Relaxed structures: Sn(100) on KBr(001) (rock salt structure)

The metal film is strained to fit the substrate, and the learned potential PET-MAD placed it. DFT then relaxed the substrate's upper half and the film's two nearest planes, with the rest of the film rigid.

The strained film alone (64 Sn atoms), relaxed in r2SCAN+rVV10:
64
Lattice="4.6221 4.6221 0 -18.4884 13.8663 0 0 0 30.1109" pbc="T T F"
Sn 0.173 0.451 15.721
Sn 2.461 2.786 15.726
Sn -0.434 3.907 15.722
Sn -3.885 4.516 15.724
Sn -6.8 5.614 15.729
Sn 1.884 6.218 15.727
Sn -1.551 6.812 15.727
Sn -4.479 7.945 15.73
Sn -7.872 8.547 15.731
Sn -10.888 9.69 15.731
Sn -5.592 10.92 15.728
Sn -8.524 11.936 15.731
Sn -11.935 12.614 15.728
Sn -14.874 13.729 15.726
Sn -9.655 14.93 15.729
Sn -12.586 16.032 15.726
Sn 0.169 0.451 18.694
Sn 2.485 2.765 18.684
Sn -0.435 3.919 18.693
Sn -3.873 4.495 18.694
Sn -6.794 5.65 18.688
Sn 1.873 6.226 18.686
Sn -1.562 6.809 18.685
Sn -4.476 7.961 18.692
Sn -7.916 8.543 18.691
Sn -10.836 9.693 18.691
Sn -5.607 10.85 18.687
Sn -8.522 12.007 18.688
Sn -11.959 12.587 18.687
Sn -14.88 13.74 18.693
Sn -9.655 14.894 18.692
Sn -12.568 16.049 18.687
Sn 0.59 0.885 21.666
Sn 2.901 3.196 21.666
Sn -0.854 3.485 21.666
Sn -3.454 4.929 21.666
Sn 1.457 5.796 21.666
Sn -1.143 7.24 21.666
Sn -4.899 7.529 21.666
Sn -7.499 8.974 21.666
Sn -11.254 9.263 21.666
Sn -2.588 9.84 21.666
Sn -13.854 10.707 21.666
Sn -5.188 11.285 21.666
Sn -8.943 11.574 21.666
Sn -11.543 13.018 21.666
Sn -15.298 13.307 21.666
Sn -12.987 15.618 21.666
Sn 0.012 0.307 24.6
Sn 2.323 2.618 24.6
Sn -0.277 4.063 24.6
Sn -4.032 4.352 24.6
Sn -6.632 5.796 24.6
Sn 2.034 6.374 24.6
Sn -1.721 6.663 24.6
Sn -4.321 8.107 24.6
Sn -8.076 8.396 24.6
Sn -10.676 9.84 24.6
Sn -5.765 10.707 24.6
Sn -8.365 12.151 24.6
Sn -12.121 12.44 24.6
Sn -14.721 13.885 24.6
Sn -9.81 14.751 24.6
Sn -12.41 16.196 24.6

The substrate's slab alone (21 Br and 21 K atoms), relaxed in r2SCAN+rVV10:
42
Lattice="4.6221 4.6221 0 -18.4884 13.8663 0 0 0 30.1109" pbc="T T F"
Br -2.311 2.307 5.5
K -4.62 4.617 5.517
K 0.002 4.617 5.517
Br -6.933 6.929 5.5
Br -2.311 6.929 5.5
K -9.242 9.239 5.517
K -4.62 9.239 5.517
Br -11.555 11.551 5.5
Br -6.933 11.551 5.5
K -13.865 13.861 5.517
K -9.242 13.861 5.517
Br -16.177 16.173 5.5
Br -11.555 16.173 5.5
K -13.865 18.483 5.517
Br 0 0 8.8
K -2.311 2.311 8.8
K 2.311 2.311 8.8
Br -4.622 4.622 8.8
Br 0 4.622 8.8
K -6.933 6.933 8.8
K -2.311 6.933 8.8
Br -9.244 9.244 8.8
Br -4.622 9.244 8.8
K -11.555 11.555 8.8
K -6.933 11.555 8.8
Br -13.866 13.866 8.8
Br -9.244 13.866 8.8
K -11.555 16.177 8.8
K 0.001 0.001 12.086
Br -2.316 2.309 12.097
Br 2.306 2.309 12.097
K -4.621 4.623 12.086
K 0.001 4.623 12.086
Br -6.938 6.932 12.097
Br -2.316 6.932 12.097
K -9.243 9.245 12.086
K -4.621 9.245 12.086
Br -11.56 11.554 12.097
Br -6.938 11.554 12.097
K -13.865 13.867 12.086
K -9.243 13.867 12.086
Br -11.56 16.176 12.097

The strained film alone (64 Sn atoms), relaxed in r2SCAN+rVV10:
64
Lattice="4.6221 4.6221 0 -18.4884 13.8663 0 0 0 30.1109" pbc="T T F"
Sn 0.302 0.576 13.998
Sn 2.613 2.887 13.998
Sn -0.417 3.915 13.998
Sn -3.742 4.621 13.998
Sn -6.773 5.649 13.998
Sn 1.894 6.226 13.998
Sn -1.431 6.932 13.998
Sn -4.462 7.96 13.998
Sn -7.786 8.665 13.998
Sn -10.817 9.693 13.998
Sn -5.475 10.976 13.998
Sn -8.506 12.004 13.998
Sn -11.831 12.709 13.998
Sn -14.861 13.737 13.998
Sn -9.52 15.02 13.998
Sn -12.55 16.048 13.998
Sn 0.256 0.53 16.976
Sn 2.567 2.841 16.976
Sn -0.377 3.955 16.976
Sn -3.788 4.575 16.976
Sn -6.732 5.688 16.976
Sn 1.934 6.266 16.976
Sn -1.477 6.886 16.976
Sn -4.421 7.999 16.976
Sn -7.833 8.619 16.976
Sn -10.777 9.732 16.976
Sn -5.522 10.93 16.976
Sn -8.466 12.043 16.976
Sn -11.877 12.663 16.976
Sn -14.821 13.777 16.976
Sn -9.566 14.974 16.976
Sn -12.51 16.088 16.976
Sn 0.662 0.943 19.952
Sn 2.973 3.254 19.952
Sn -0.783 3.542 19.952
Sn -3.383 4.987 19.952
Sn 1.528 5.854 19.952
Sn -1.072 7.298 19.952
Sn -4.827 7.587 19.952
Sn -7.427 9.031 19.952
Sn -11.182 9.32 19.952
Sn -2.516 9.898 19.952
Sn -13.782 10.765 19.952
Sn -5.116 11.342 19.952
Sn -8.871 11.631 19.952
Sn -11.471 13.076 19.952
Sn -15.227 13.364 19.952
Sn -12.916 15.675 19.952
Sn 0.084 0.365 22.886
Sn 2.395 2.676 22.886
Sn -0.205 4.12 22.886
Sn -3.96 4.409 22.886
Sn -6.56 5.854 22.886
Sn 2.106 6.431 22.886
Sn -1.649 6.72 22.886
Sn -4.249 8.165 22.886
Sn -8.005 8.453 22.886
Sn -10.605 9.898 22.886
Sn -5.694 10.764 22.886
Sn -8.293 12.209 22.886
Sn -12.049 12.498 22.886
Sn -14.649 13.942 22.886
Sn -9.738 14.809 22.886
Sn -12.338 16.253 22.886
